Relaxed structures: Fm-3m PbS(100) on I-42m Cu2CdSiTe4(001)

2 cells of PbS(100) on 1 of Cu2CdSiTe4(001), with [010] along [100]; the film is strained by +2.9% and +2.9% in the plane and −0.8% along its normal. The learned potential PET-MAD placed the film on the substrate, for up to three pairs of terminations. DFT then relaxed up to 6 Å on each side of the interface, with the rest of the substrate held and the rest of the film rigid, and the same atoms of each slab alone.

The interface (4 Cd, 8 Cu, 16 Pb, 16 S, 4 Si and 16 Te atoms), relaxed in r2SCAN+rVV10:
64
Lattice="6.1193 0 0 0 6.1193 0 0 0 60.48" pbc="T T F"
Cu 3.054 0.032 7.894
Te 4.938 1.543 7.902
Te 1.202 4.6 7.898
Cd 3.054 3.055 9.439
Si 6.117 0.001 9.534
Te 1.423 1.406 11.108
Te 4.691 4.713 11.103
Cu 3.06 0 12.456
Cu 0 3.06 12.456
Te 4.465 1.655 13.812
Te 1.655 4.465 13.812
Cd 0 0 15.403
Si 3.06 3.06 15.403
Te 1.655 1.655 16.994
Te 4.465 4.465 16.994
Cu 3.06 0 18.35
Cu 0 3.06 18.35
Te 4.714 1.405 19.706
Te 1.405 4.714 19.706
Si 0 0 21.297
Cd 3.06 3.06 21.297
Te 1.405 1.405 22.888
Te 4.714 4.714 22.888
Cu 3.06 0 24.244
Cu 0 3.06 24.244
Te 4.481 1.643 25.6
Te 1.641 4.475 25.596
Si 3.053 3.057 27.162
Cd 6.076 6.07 27.233
Te 1.788 1.54 28.763
Te 4.353 4.483 28.809
Cu 5.965 2.783 29.782
Pb 2.714 2.433 31.931
S 5.595 2.351 31.968
Pb 5.823 5.665 31.975
S 2.476 5.743 32.054
S 2.655 2.563 34.82
S 5.625 5.512 34.773
Pb 2.625 5.611 34.796
Pb 5.636 2.611 34.877
Pb 2.584 2.559 37.846
S 5.644 2.559 37.846
S 2.584 5.619 37.846
Pb 5.644 5.619 37.846
S 2.584 2.559 40.795
Pb 5.644 2.559 40.795
Pb 2.584 5.619 40.795
S 5.644 5.619 40.795
Pb 2.584 2.559 43.745
S 5.644 2.559 43.745
S 2.584 5.619 43.745
Pb 5.644 5.619 43.745
S 2.584 2.559 46.695
Pb 5.644 2.559 46.695
Pb 2.584 5.619 46.695
S 5.644 5.619 46.695
S 5.67 2.512 49.827
Pb 2.59 2.554 49.793
S 2.61 5.571 49.827
Pb 5.649 5.614 49.793
S 2.658 2.422 52.548
S 5.718 5.481 52.548
Pb 5.589 2.663 52.577
Pb 2.53 5.723 52.577

The strained slab of Fm-3m PbS(100) alone (16 Pb and 16 S atoms), relaxed in r2SCAN+rVV10:
32
Lattice="6.1193 0 0 0 6.1193 0 0 0 34.56" pbc="T T F"
Pb 2.494 2.429 6.973
S 5.784 2.369 7.014
Pb 5.556 5.727 6.97
S 2.729 5.79 7.01
S 2.629 2.578 9.736
S 5.704 5.566 9.738
Pb 5.669 2.566 9.775
Pb 2.599 5.615 9.772
Pb 2.599 2.56 12.858
S 5.658 2.56 12.858
S 2.599 5.619 12.858
Pb 5.658 5.619 12.858
S 2.599 2.56 15.808
Pb 5.658 2.56 15.808
Pb 2.599 5.619 15.808
S 5.658 5.619 15.808
Pb 2.599 2.56 18.758
S 5.658 2.56 18.758
S 2.599 5.619 18.758
Pb 5.658 5.619 18.758
S 2.599 2.56 21.707
Pb 5.658 2.56 21.707
Pb 2.599 5.619 21.707
S 5.658 5.619 21.707
S 5.684 2.512 24.84
Pb 2.604 2.555 24.806
S 2.625 5.572 24.84
Pb 5.664 5.614 24.806
S 2.673 2.422 27.56
Pb 5.604 2.664 27.59
S 5.733 5.482 27.56
Pb 2.544 5.723 27.59
